Relaxed surfaces of MnPd3 (I4/mmm)

Miller indices refer to the conventional cell with roughly a = 3.9 Å, c = 15.5 Å. A slab's termination, or an adsorbate's site, needn't be the most stable one. Unless it was free, the lattice is the bulk crystal's, which may come from another functional.

A (100) slab (12 Mn and 36 Pd atoms), relaxed in r2SCAN:
48
Lattice="3.8966 0 0 0 15.6542 0 0 0 24.0215" pbc="T T F"
Pd 0 7.827 7.118
Pd 0 0 7.18
Pd 1.948 1.95 7.191
Pd 0 3.92 7.156
Mn 1.948 5.862 7.234
Mn 1.948 9.792 7.234
Pd 0 11.734 7.156
Pd 1.948 13.704 7.191
Pd 1.948 0 9.101
Mn 0 1.949 9.062
Pd 1.948 3.911 9.095
Pd 0 5.868 9.084
Pd 1.948 7.827 9.079
Pd 0 9.786 9.084
Pd 1.948 11.743 9.095
Mn 0 13.705 9.062
Pd 0 0 11.035
Pd 1.948 1.96 11.041
Pd 0 3.916 11.041
Mn 1.948 5.883 11.036
Pd 0 7.827 11.046
Mn 1.948 9.771 11.036
Pd 0 11.739 11.041
Pd 1.948 13.695 11.041
Pd 1.948 0 12.976
Mn 0 1.944 12.985
Pd 1.948 3.911 12.981
Pd 0 5.867 12.98
Pd 1.948 7.827 12.986
Pd 0 9.787 12.98
Pd 1.948 11.743 12.981
Mn 0 13.71 12.985
Pd 0 0 14.943
Pd 1.948 1.959 14.938
Pd 0 3.916 14.927
Pd 0 7.827 14.921
Pd 0 11.738 14.927
Pd 1.948 13.695 14.938
Mn 1.948 5.878 14.959
Mn 1.948 9.776 14.959
Mn 0 1.966 16.788
Pd 0 5.877 16.83
Pd 1.948 7.827 16.841
Pd 0 9.777 16.83
Mn 0 13.689 16.788
Pd 1.948 0 16.904
Pd 1.948 3.907 16.865
Pd 1.948 11.747 16.865

A (115) slab (20 Mn and 60 Pd atoms, net moment 0.6 μB), relaxed in r2SCAN with the first 32 atoms held:
80
Lattice="5.5106 0 0 2.7553 20.853 0 0 0 24.3646" pbc="T T F"
Pd 1.378 5.668 10.243
Pd 4.133 5.668 10.243
Pd 5.511 8.046 10.5
Mn 2.755 8.056 10.508
Pd 1.378 10.426 10.76
Pd 4.133 10.426 10.76
Pd 2.755 12.807 11.019
Mn 5.511 12.797 11.011
Pd 4.133 15.185 11.277
Pd 6.888 15.185 11.277
Pd 2.755 17.562 11.534
Mn 5.511 17.572 11.543
Pd 4.133 19.943 11.794
Pd 6.888 19.943 11.794
Mn 5.511 1.461 12.045
Pd 2.755 1.47 12.054
Pd 1.378 3.848 12.311
Pd 4.133 3.848 12.311
Pd 2.755 6.226 12.568
Mn 5.511 6.235 12.577
Pd 1.378 8.606 12.828
Pd 4.133 8.606 12.828
Mn 2.755 10.977 13.079
Pd 5.511 10.987 13.088
Pd 4.133 13.364 13.345
Pd 6.888 13.364 13.345
Pd 5.511 15.742 13.603
Mn 2.755 15.752 13.611
Pd 4.133 18.123 13.862
Pd 6.888 18.123 13.862
Pd 2.755 20.503 14.122
Mn 5.511 20.493 14.114
Pd 4.128 18.926 7.246
Pd 6.893 18.926 7.246
Pd 5.511 0.401 7.426
Mn 2.755 0.365 7.486
Pd 1.388 2.76 7.658
Pd 4.122 2.76 7.658
Pd 2.755 5.113 7.922
Mn 5.511 5.136 7.985
Pd 1.385 7.504 8.186
Pd 4.125 7.504 8.186
Pd 2.755 9.864 8.44
Mn 5.511 9.859 8.491
Pd 4.143 12.244 8.697
Pd 6.878 12.244 8.697
Mn 2.755 14.63 9.012
Pd 5.511 14.586 8.964
Pd 4.134 16.976 9.178
Pd 6.887 16.976 9.178
Mn 2.755 19.393 9.482
Pd 5.511 19.367 9.514
Pd 1.377 0.922 9.742
Pd 4.133 0.922 9.742
Mn 2.755 3.296 9.954
Pd 5.511 3.292 9.983
Pd 1.383 2.021 14.362
Pd 4.128 2.021 14.362
Pd 5.511 4.399 14.623
Mn 2.755 4.408 14.666
Pd 1.372 6.797 14.873
Pd 4.139 6.797 14.873
Pd 2.755 9.185 15.231
Mn 5.511 9.173 15.181
Pd 4.125 11.539 15.401
Pd 6.896 11.539 15.401
Mn 5.511 13.912 15.602
Pd 2.755 13.941 15.659
Pd 4.122 16.294 15.925
Pd 6.899 16.294 15.925
Mn 2.755 18.681 16.131
Pd 5.511 18.68 16.179
Pd 1.385 0.187 16.434
Pd 4.125 0.187 16.434
Mn 5.511 2.548 16.617
Pd 2.755 2.585 16.692
Pd 1.381 4.934 16.947
Pd 4.129 4.934 16.947
Mn 2.755 7.247 17.061
Pd 5.511 7.353 17.153

A (115) slab (20 Mn and 60 Pd atoms, net moment 0.3 μB), relaxed in r2SCAN with the first 32 atoms held:
80
Lattice="5.5106 0 0 2.7553 20.853 0 0 0 24.3707" pbc="T T F"
Pd 1.378 8.606 10.243
Pd 4.133 8.606 10.243
Mn 2.755 10.977 10.494
Pd 5.511 10.987 10.502
Pd 4.133 13.364 10.76
Pd 6.888 13.364 10.76
Pd 5.511 15.742 11.017
Mn 2.755 15.752 11.026
Pd 4.133 18.123 11.277
Pd 6.888 18.123 11.277
Pd 2.755 20.503 11.537
Mn 5.511 20.493 11.528
Pd 1.378 2.028 11.794
Pd 4.133 2.028 11.794
Mn 2.755 4.415 12.06
Pd 5.511 4.405 12.051
Pd 1.378 6.786 12.311
Pd 4.133 6.786 12.311
Pd 2.755 9.166 12.571
Mn 5.511 9.157 12.562
Pd 4.133 11.544 12.828
Pd 6.888 11.544 12.828
Pd 2.755 13.922 13.085
Mn 5.511 13.931 13.094
Pd 4.133 16.302 13.345
Pd 6.888 16.302 13.345
Mn 2.755 18.673 13.596
Pd 5.511 18.683 13.605
Pd 1.378 0.207 13.862
Pd 4.133 0.207 13.862
Pd 2.755 2.585 14.12
Mn 5.511 2.595 14.128
Pd 1.372 1.009 7.243
Pd 4.139 1.009 7.243
Pd 5.511 3.334 7.423
Mn 2.755 3.306 7.498
Pd 1.374 5.694 7.668
Pd 4.136 5.694 7.668
Pd 5.511 8.056 7.918
Mn 2.755 8.051 7.972
Pd 1.389 10.437 8.18
Pd 4.122 10.437 8.18
Pd 2.755 12.789 8.446
Mn 5.511 12.818 8.501
Pd 4.127 15.187 8.704
Pd 6.895 15.187 8.704
Pd 2.755 17.532 8.965
Mn 5.511 17.557 9
Pd 4.141 19.906 9.17
Pd 6.88 19.906 9.17
Pd 2.755 1.436 9.514
Mn 5.511 1.477 9.472
Pd 1.375 3.853 9.748
Pd 4.135 3.853 9.748
Pd 2.755 6.227 9.984
Mn 5.511 6.243 9.964
Pd 1.377 4.958 14.373
Pd 4.133 4.958 14.373
Mn 2.755 7.324 14.648
Pd 5.511 7.35 14.627
Pd 1.381 9.736 14.863
Pd 4.13 9.736 14.863
Mn 2.755 12.112 15.177
Pd 5.511 12.117 15.245
Pd 4.147 14.481 15.407
Pd 6.874 14.481 15.407
Mn 5.511 16.868 15.616
Pd 2.755 16.868 15.658
Pd 4.125 19.226 15.919
Pd 6.896 19.226 15.919
Mn 2.755 0.742 16.116
Pd 5.511 0.773 16.177
Pd 1.365 3.124 16.441
Pd 4.145 3.124 16.441
Mn 5.511 5.517 16.642
Pd 2.755 5.499 16.696
Pd 1.385 7.86 16.944
Pd 4.126 7.86 16.944
Mn 5.511 10.161 17.054
Pd 2.755 10.276 17.13

A (113) slab (20 Mn and 60 Pd atoms, net moment 0.3 μB), relaxed in r2SCAN with the first 32 atoms held:
80
Lattice="5.5106 0 0 2.7553 17.7025 0 0 0 26.1587" pbc="T T F"
Pd 2.755 3.903 10.795
Mn 5.511 3.914 10.801
Pd 1.378 1.531 11.1
Pd 4.133 1.531 11.1
Mn 2.755 16.85 11.4
Pd 5.511 16.861 11.406
Pd 4.133 14.486 11.709
Pd 6.888 14.486 11.709
Pd 2.755 12.111 12.013
Mn 5.511 12.122 12.019
Pd 4.133 9.739 12.318
Pd 6.888 9.739 12.318
Pd 2.755 7.367 12.624
Mn 5.511 7.356 12.618
Pd 1.378 4.992 12.928
Pd 4.133 4.992 12.928
Mn 2.755 2.628 13.237
Pd 5.511 2.616 13.231
Pd 1.378 0.244 13.537
Pd 4.133 0.244 13.537
Pd 2.755 15.575 13.842
Mn 5.511 15.564 13.836
Pd 4.133 13.2 14.146
Pd 6.888 13.2 14.146
Pd 5.511 10.824 14.449
Mn 2.755 10.836 14.455
Pd 1.378 8.452 14.755
Pd 4.133 8.452 14.755
Mn 2.755 6.069 15.054
Pd 5.511 6.08 15.06
Pd 1.378 3.705 15.364
Pd 4.133 3.705 15.364
Pd 2.755 14.623 7.25
Mn 5.511 14.591 7.302
Pd 4.128 12.273 7.458
Pd 6.893 12.273 7.458
Pd 2.755 9.9 7.778
Mn 5.511 9.954 7.826
Pd 1.387 7.557 8.053
Pd 4.124 7.557 8.053
Mn 2.755 5.198 8.418
Pd 5.511 5.188 8.372
Pd 1.372 2.843 8.671
Pd 4.138 2.843 8.671
Mn 2.755 0.476 9.007
Pd 5.511 0.463 8.963
Pd 4.14 15.847 9.221
Pd 6.881 15.847 9.221
Mn 2.755 13.412 9.57
Pd 5.511 13.396 9.595
Pd 4.128 11.021 9.902
Pd 6.893 11.021 9.902
Mn 2.755 8.634 10.16
Pd 5.511 8.646 10.191
Pd 1.377 6.282 10.497
Pd 4.134 6.282 10.497
Pd 2.755 1.338 15.665
Mn 5.511 1.348 15.7
Pd 4.128 16.666 15.957
Pd 6.893 16.666 15.957
Mn 2.755 14.284 16.292
Pd 5.511 14.302 16.271
Pd 4.129 11.901 16.553
Pd 6.892 11.901 16.553
Pd 2.755 9.493 16.903
Mn 5.511 9.514 16.918
Pd 1.38 7.127 17.191
Pd 4.13 7.127 17.191
Mn 5.511 4.78 17.443
Pd 2.755 4.783 17.487
Pd 1.368 2.412 17.805
Pd 4.143 2.412 17.805
Mn 2.755 0.023 18.03
Pd 5.511 0.061 18.089
Pd 4.13 15.383 18.397
Pd 6.891 15.383 18.397
Mn 5.511 13.003 18.634
Pd 2.755 13.05 18.678
Pd 4.156 10.698 18.937
Pd 6.865 10.698 18.937

A (113) slab (20 Mn and 60 Pd atoms, net moment 0.2 μB), relaxed in r2SCAN with the first 28 atoms held:
80
Lattice="5.5106 0 0 2.7553 17.7025 0 0 0 26.1631" pbc="T T F"
Pd 2.755 1.732 11.1
Mn 5.511 1.721 11.094
Pd 4.133 17.059 11.404
Pd 6.888 17.059 11.404
Pd 2.755 14.684 11.708
Mn 5.511 14.695 11.714
Pd 4.133 12.312 12.013
Pd 6.888 12.312 12.013
Pd 2.755 9.94 12.318
Mn 5.511 9.929 12.312
Pd 1.378 7.565 12.622
Pd 4.133 7.565 12.622
Mn 2.755 5.201 12.932
Pd 5.511 5.189 12.926
Pd 1.378 2.817 13.231
Pd 4.133 2.817 13.231
Mn 2.755 0.434 13.531
Pd 5.511 0.445 13.537
Pd 4.133 15.773 13.84
Pd 6.888 15.773 13.84
Pd 5.511 13.397 14.144
Mn 2.755 13.409 14.15
Pd 4.133 11.025 14.449
Pd 6.888 11.025 14.449
Mn 2.755 8.642 14.749
Pd 5.511 8.653 14.755
Pd 1.378 6.278 15.059
Pd 4.133 6.278 15.059
Pd 4.13 14.811 7.227
Pd 6.892 14.811 7.227
Pd 2.755 12.46 7.489
Mn 5.511 12.516 7.538
Pd 4.124 10.122 7.752
Pd 6.897 10.122 7.752
Mn 2.755 7.759 8.118
Pd 5.511 7.751 8.062
Pd 1.371 5.394 8.362
Pd 4.139 5.394 8.362
Pd 5.511 3.014 8.689
Mn 2.755 3.051 8.736
Pd 1.366 0.674 8.962
Pd 4.145 0.674 8.962
Mn 2.755 15.99 9.249
Pd 5.511 16.016 9.246
Pd 4.132 13.604 9.617
Pd 6.889 13.604 9.617
Mn 2.755 11.205 9.858
Pd 5.511 11.213 9.892
Pd 1.377 8.847 10.193
Pd 4.134 8.847 10.193
Pd 2.755 6.464 10.488
Mn 5.511 6.484 10.469
Pd 1.372 4.108 10.811
Pd 4.138 4.108 10.811
Pd 2.755 3.908 15.357
Mn 5.511 3.919 15.392
Pd 1.371 1.534 15.653
Pd 4.14 1.534 15.653
Mn 2.755 16.856 15.992
Pd 5.511 16.878 15.97
Pd 4.132 14.49 16.265
Pd 6.889 14.49 16.265
Pd 2.755 12.1 16.556
Mn 5.511 12.124 16.592
Pd 4.135 9.667 16.937
Pd 6.886 9.667 16.937
Pd 2.755 7.345 17.191
Mn 5.511 7.338 17.163
Pd 1.368 4.975 17.497
Pd 4.143 4.975 17.497
Mn 2.755 2.59 17.722
Pd 5.511 2.629 17.786
Pd 1.372 0.251 18.098
Pd 4.139 0.251 18.098
Mn 5.511 15.602 18.34
Pd 2.755 15.602 18.396
Pd 4.142 13.248 18.706
Pd 6.88 13.248 18.706
Mn 2.755 10.906 18.85
Pd 5.511 10.908 18.908

A (104) slab (16 Mn and 48 Pd atoms), relaxed in r2SCAN:
64
Lattice="3.8966 0 0 0 22.0905 0 0 0 23.9601" pbc="T T F"
Pd 0 1.323 7.237
Pd 0 9.643 7.214
Pd 0 15.18 7.184
Pd 0 17.894 7.223
Pd 0 20.704 7.236
Pd 0 4.131 7.266
Mn 0 6.862 7.302
Mn 0 12.411 7.305
Pd 1.948 2.743 8.533
Pd 1.948 5.5 8.51
Pd 1.948 8.254 8.46
Pd 1.948 11.024 8.472
Pd 1.948 13.778 8.467
Mn 1.948 16.545 8.488
Pd 1.948 19.302 8.536
Mn 1.948 22.067 8.497
Pd 0 1.368 9.923
Mn 0 4.126 9.928
Pd 0 6.879 9.929
Mn 0 9.632 9.894
Pd 0 12.385 9.924
Pd 0 15.157 9.882
Pd 0 17.918 9.912
Pd 0 20.691 9.923
Pd 1.948 2.744 11.307
Pd 1.948 5.513 11.321
Pd 1.948 8.262 11.284
Pd 1.948 11.019 11.297
Mn 1.948 13.789 11.267
Pd 1.948 16.54 11.281
Mn 1.948 19.298 11.275
Pd 1.948 22.076 11.304
Pd 0 15.155 12.638
Mn 0 1.369 12.686
Pd 0 4.128 12.68
Mn 0 6.879 12.692
Pd 0 9.649 12.662
Pd 0 12.405 12.674
Pd 0 17.923 12.654
Pd 0 20.682 12.657
Pd 1.948 2.75 14.049
Pd 1.948 8.283 14.035
Pd 1.948 13.788 14.03
Mn 1.948 16.542 14.033
Pd 1.948 19.299 14.038
Pd 1.948 22.067 14.038
Pd 1.948 5.511 14.078
Mn 1.948 11.035 14.064
Pd 0 1.366 15.425
Pd 0 15.168 15.45
Pd 0 17.924 15.428
Mn 0 4.123 15.473
Pd 0 6.89 15.492
Pd 0 9.644 15.486
Pd 0 12.414 15.498
Mn 0 20.691 15.465
Pd 1.948 2.774 16.738
Mn 1.948 8.257 16.654
Pd 1.948 11.024 16.744
Mn 1.948 13.807 16.656
Pd 1.948 16.536 16.695
Pd 1.948 19.344 16.725
Pd 1.948 22.055 16.725
Pd 1.948 5.489 16.776

A (112) slab (16 Mn and 48 Pd atoms), relaxed in r2SCAN with the first 24 atoms held:
64
Lattice="5.5106 0 0 0 16.5958 0 0 0 24.0267" pbc="T T F"
Pd 0 5.536 10.388
Mn 2.755 5.548 10.392
Pd 0 13.833 10.388
Mn 2.755 13.846 10.392
Pd 1.378 3.234 11.038
Pd 4.133 3.234 11.038
Pd 1.378 11.532 11.038
Pd 4.133 11.532 11.038
Pd 0 0.933 11.689
Mn 2.755 0.92 11.685
Pd 0 9.231 11.689
Mn 2.755 9.218 11.685
Pd 1.378 6.926 12.338
Pd 4.133 6.926 12.338
Pd 1.378 15.224 12.338
Pd 4.133 15.224 12.338
Mn 0 4.633 12.991
Pd 2.755 4.621 12.987
Mn 0 12.931 12.991
Pd 2.755 12.919 12.987
Pd 1.378 2.319 13.637
Pd 4.133 2.319 13.637
Pd 1.378 10.617 13.637
Pd 4.133 10.617 13.637
Pd 1.356 0.413 7.223
Pd 4.155 0.413 7.223
Pd 1.356 8.711 7.223
Pd 4.155 8.711 7.223
Pd 2.755 6.429 7.832
Pd 2.755 14.727 7.832
Mn 0 6.484 7.857
Mn 0 14.782 7.857
Pd 1.375 4.177 8.44
Pd 4.136 4.177 8.44
Pd 1.375 12.475 8.44
Pd 4.136 12.475 8.44
Mn 0 1.86 9.054
Pd 2.755 1.889 9.067
Mn 0 10.158 9.054
Pd 2.755 10.187 9.067
Pd 1.381 7.865 9.762
Pd 4.129 7.865 9.762
Pd 1.381 16.163 9.762
Pd 4.129 16.163 9.762
Mn 0 0.007 14.298
Pd 2.755 0.015 14.274
Mn 0 8.305 14.298
Pd 2.755 8.313 14.274
Pd 1.385 5.956 14.99
Pd 4.126 5.956 14.99
Pd 1.385 14.254 14.99
Pd 4.126 14.254 14.99
Pd 0 3.713 15.586
Mn 2.755 3.686 15.557
Pd 0 12.011 15.586
Mn 2.755 11.984 15.557
Pd 1.375 1.419 16.233
Pd 4.136 1.419 16.233
Pd 1.375 9.717 16.233
Pd 4.136 9.717 16.233
Mn 2.755 7.449 16.723
Mn 2.755 15.747 16.723
Pd 0 7.429 16.777
Pd 0 15.727 16.777

A (110) slab (16 Mn and 48 Pd atoms), relaxed in r2SCAN with the first 32 atoms held:
64
Lattice="5.5106 0 0 0 15.6542 0 0 0 23.9235" pbc="T T F"
Pd 1.378 0 9.895
Pd 4.133 0 9.895
Pd 1.378 3.914 9.895
Pd 4.133 3.914 9.895
Pd 1.378 7.827 9.895
Pd 4.133 7.827 9.895
Pd 1.378 11.741 9.895
Pd 4.133 11.741 9.895
Mn 2.755 1.946 11.273
Pd 0 1.959 11.273
Mn 0 5.881 11.273
Pd 2.755 5.869 11.273
Mn 0 9.773 11.273
Pd 2.755 9.786 11.273
Pd 0 13.696 11.273
Mn 2.755 13.709 11.273
Pd 1.378 0 12.651
Pd 4.133 0 12.651
Pd 1.378 3.914 12.651
Pd 4.133 3.914 12.651
Pd 1.378 7.827 12.651
Pd 4.133 7.827 12.651
Pd 1.378 11.741 12.651
Pd 4.133 11.741 12.651
Mn 0 1.946 14.028
Pd 2.755 1.959 14.028
Pd 0 5.869 14.028
Mn 2.755 5.881 14.028
Pd 0 9.786 14.028
Mn 2.755 9.773 14.028
Mn 0 13.709 14.028
Pd 2.755 13.696 14.028
Pd 1.353 0 7.21
Pd 4.157 0 7.21
Pd 1.378 3.914 7.205
Pd 4.133 3.914 7.205
Pd 1.402 7.827 7.21
Pd 4.108 7.827 7.21
Pd 1.378 11.741 7.205
Pd 4.133 11.741 7.205
Mn 0 1.953 8.48
Pd 2.755 1.964 8.511
Pd 0 5.863 8.511
Mn 2.755 5.874 8.48
Pd 0 9.791 8.511
Mn 2.755 9.78 8.48
Mn 0 13.702 8.48
Pd 2.755 13.69 8.511
Pd 1.386 0 15.476
Pd 4.125 0 15.476
Pd 1.378 3.914 15.463
Pd 4.133 3.914 15.463
Pd 1.369 7.827 15.476
Pd 4.141 7.827 15.476
Pd 1.378 11.741 15.463
Pd 4.133 11.741 15.463
Pd 0 1.954 16.695
Mn 2.755 1.961 16.66
Mn 0 5.866 16.66
Pd 2.755 5.873 16.695
Mn 0 9.788 16.66
Pd 2.755 9.781 16.695
Pd 0 13.7 16.695
Mn 2.755 13.694 16.66

A (111) slab (16 Mn and 48 Pd atoms, net moment 0.2 μB), relaxed in r2SCAN with the first 24 atoms held:
64
Lattice="5.5106 0 0 2.7553 15.8949 0 0 0 24.7955" pbc="T T F"
Pd 4.133 15.656 10.532
Pd 6.888 15.656 10.532
Mn 2.755 9.625 10.869
Pd 5.511 9.638 10.871
Pd 1.378 3.616 11.21
Pd 4.133 3.616 11.21
Pd 2.755 13.488 11.549
Mn 5.511 13.501 11.551
Pd 1.378 7.47 11.889
Pd 4.133 7.47 11.889
Mn 2.755 1.439 12.226
Pd 5.511 1.451 12.228
Pd 4.133 11.324 12.567
Pd 6.888 11.324 12.567
Pd 2.755 5.302 12.906
Mn 5.511 5.315 12.908
Pd 4.133 15.178 13.246
Pd 6.888 15.178 13.246
Mn 5.511 9.147 13.583
Pd 2.755 9.16 13.585
Pd 1.378 3.138 13.924
Pd 4.133 3.138 13.924
Mn 2.755 13.023 14.265
Pd 5.511 13.011 14.263
Pd 4.13 12.258 7.229
Pd 6.891 12.258 7.229
Pd 2.755 6.248 7.59
Mn 5.511 6.23 7.64
Pd 1.354 0.236 7.887
Pd 4.157 0.236 7.887
Pd 2.755 10.105 8.183
Mn 5.511 10.148 8.204
Pd 1.375 4.078 8.486
Pd 4.135 4.078 8.486
Mn 2.755 13.988 8.807
Pd 5.511 13.97 8.832
Pd 4.141 7.989 9.115
Pd 6.88 7.989 9.115
Pd 2.755 1.943 9.506
Mn 5.511 1.928 9.479
Pd 4.13 11.815 9.881
Pd 6.891 11.815 9.881
Mn 2.755 5.78 10.173
Pd 5.511 5.78 10.198
Pd 1.375 6.978 14.586
Pd 4.135 6.978 14.586
Pd 2.755 0.979 14.931
Mn 5.511 0.985 14.96
Pd 4.131 10.806 15.336
Pd 6.89 10.806 15.336
Mn 2.755 4.825 15.649
Pd 5.511 4.808 15.625
Pd 4.14 14.688 16.024
Pd 6.882 14.688 16.024
Mn 2.755 8.64 16.269
Pd 5.511 8.691 16.27
Pd 1.38 2.682 16.647
Pd 4.13 2.682 16.647
Mn 5.511 12.542 16.841
Pd 2.755 12.542 16.873
Pd 1.398 6.532 17.232
Pd 4.112 6.532 17.232
Mn 2.755 0.534 17.498
Pd 5.511 0.524 17.555

A (101) slab (12 Mn and 36 Pd atoms), relaxed in r2SCAN with the first 20 atoms held:
48
Lattice="3.8966 0 0 0 16.1319 0 0 0 25.1483" pbc="T T F"
Pd 0 3.327 10.446
Pd 1.948 11.393 10.446
Mn 1.948 5.237 10.921
Mn 0 13.303 10.921
Pd 0 7.125 11.391
Pd 1.948 15.191 11.391
Mn 0 0.947 11.861
Mn 1.948 9.013 11.861
Pd 1.948 2.856 12.336
Pd 0 10.922 12.336
Pd 0 4.754 12.809
Pd 1.948 12.819 12.809
Pd 1.948 6.654 13.282
Pd 0 14.72 13.282
Pd 1.948 0.489 13.755
Pd 0 8.555 13.755
Pd 0 2.386 14.227
Pd 1.948 10.452 14.227
Mn 1.948 4.295 14.702
Mn 0 12.361 14.702
Mn 1.948 6.204 7.331
Mn 0 14.27 7.331
Pd 1.948 0.003 7.612
Pd 0 8.069 7.612
Mn 0 1.888 8.154
Mn 1.948 9.954 8.154
Pd 1.948 3.76 8.493
Pd 0 11.826 8.493
Pd 0 5.638 8.97
Pd 1.948 13.704 8.97
Pd 1.948 7.602 9.517
Pd 0 15.668 9.517
Pd 1.948 1.444 9.97
Pd 0 9.51 9.97
Pd 0 6.164 15.145
Pd 1.948 14.23 15.145
Mn 1.948 8.06 15.623
Mn 0 16.126 15.623
Pd 1.948 1.975 16.102
Pd 0 10.041 16.102
Pd 0 3.854 16.586
Pd 1.948 11.92 16.586
Pd 1.948 5.728 17.026
Pd 0 13.794 17.026
Pd 0 7.588 17.432
Pd 1.948 15.654 17.432
Pd 0 1.358 17.828
Pd 1.948 9.424 17.828

A (113) slab (20 Mn and 60 Pd atoms, net moment 0.4 μB), relaxed in r2SCAN:
80
Lattice="5.5106 0 0 2.7553 17.7025 0 0 0 26.4625" pbc="T T F"
Pd 1.211 6.181 7.266
Pd 2.761 3.89 7.52
Mn 5.515 3.877 7.563
Pd 1.381 1.522 7.767
Pd 4.124 1.532 7.771
Pd 5.518 16.849 8.091
Mn 2.763 16.899 8.147
Pd 4.148 14.498 8.369
Pd 6.883 14.5 8.371
Pd 2.756 12.127 8.675
Mn 5.514 12.132 8.729
Pd 6.891 9.766 8.942
Pd 4.128 9.774 8.954
Pd 2.767 7.386 9.212
Mn 5.506 7.391 9.254
Pd 4.162 5.062 9.524
Pd 1.411 5.008 9.626
Mn 2.76 2.631 9.87
Pd 5.506 2.613 9.894
Pd 4.131 0.247 10.219
Pd 1.387 0.253 10.222
Pd 2.76 15.575 10.508
Mn 5.514 15.563 10.477
Pd 4.136 13.209 10.811
Pd 6.893 13.211 10.813
Mn 2.756 10.834 11.067
Pd 5.514 10.817 11.09
Pd 1.385 8.45 11.379
Pd 4.132 8.447 11.377
Mn 2.765 6.094 11.684
Pd 5.507 6.08 11.707
Pd 1.376 3.7 12.016
Pd 4.13 3.71 11.995
Pd 2.76 1.335 12.344
Mn 5.509 1.339 12.338
Pd 4.138 16.655 12.639
Pd 6.892 16.651 12.636
Pd 5.516 14.284 12.948
Mn 2.763 14.287 12.953
Pd 4.138 11.914 13.231
Pd 6.893 11.913 13.231
Pd 2.761 9.542 13.514
Mn 5.518 9.539 13.51
Pd 1.382 7.171 13.823
Pd 4.137 7.175 13.826
Pd 2.76 4.789 14.119
Mn 5.509 4.784 14.125
Pd 1.376 2.423 14.447
Pd 4.13 2.414 14.467
Mn 2.765 0.029 14.779
Pd 5.507 0.044 14.755
Pd 4.14 15.376 15.083
Pd 6.887 15.379 15.086
Pd 2.759 13.009 15.373
Mn 5.512 12.992 15.396
Pd 4.138 10.616 15.65
Pd 6.891 10.617 15.651
Mn 2.759 8.263 15.986
Pd 5.516 8.251 15.954
Pd 1.387 5.871 16.24
Pd 4.131 5.877 16.243
Mn 2.76 3.492 16.592
Pd 5.506 3.51 16.568
Pd 1.411 1.115 16.837
Pd 4.162 1.062 16.938
Mn 2.751 16.435 17.208
Pd 5.522 16.441 17.25
Pd 4.136 14.06 17.52
Pd 6.884 14.052 17.509
Mn 2.759 11.694 17.734
Pd 5.512 11.699 17.787
Pd 4.128 9.326 18.092
Pd 6.903 9.328 18.093
Mn 5.518 6.927 18.315
Pd 2.762 6.977 18.371
Pd 1.381 4.602 18.695
Pd 4.124 4.592 18.692
Pd 2.761 2.233 18.943
Mn 5.515 2.246 18.899
Pd 3.966 17.645 19.196

A (101) slab (12 Mn and 36 Pd atoms), relaxed in r2SCAN:
48
Lattice="3.8966 0 0 0 16.1319 0 0 0 25.6236" pbc="T T F"
Pd 0 7.296 7.224
Mn 0 1.043 7.825
Mn 1.948 9.027 7.753
Pd 1.948 2.867 8.117
Pd 0 10.905 8.107
Pd 0 4.752 8.552
Pd 1.948 12.815 8.586
Pd 1.948 6.627 9.031
Pd 0 14.724 8.962
Pd 1.948 0.471 9.452
Pd 0 8.566 9.566
Pd 0 2.41 10.024
Pd 1.948 10.477 10.006
Mn 1.948 4.298 10.439
Mn 0 12.363 10.42
Pd 0 6.162 10.921
Pd 1.948 14.259 10.882
Mn 1.948 8.055 11.387
Mn 0 16.124 11.357
Pd 1.948 1.92 11.884
Pd 0 9.99 11.887
Pd 0 3.82 12.376
Pd 1.948 11.894 12.354
Pd 1.948 5.709 12.825
Pd 0 13.783 12.799
Pd 1.948 15.672 13.248
Pd 0 7.598 13.269
Pd 0 1.439 13.739
Pd 1.948 9.502 13.737
Mn 0 11.437 14.236
Mn 1.948 3.368 14.266
Pd 0 5.233 14.742
Pd 1.948 13.33 14.702
Mn 1.948 7.13 15.203
Mn 0 15.194 15.185
Pd 1.948 0.95 15.599
Pd 0 9.015 15.617
Pd 1.948 10.927 16.058
Pd 0 2.889 16.171
Pd 0 12.865 16.593
Pd 1.948 4.768 16.661
Pd 0 6.677 17.038
Pd 1.948 14.74 17.072
Pd 0 0.493 17.507
Pd 1.948 8.587 17.516
Mn 1.948 2.318 17.798
Mn 0 10.464 17.871
Pd 1.948 12.195 18.401
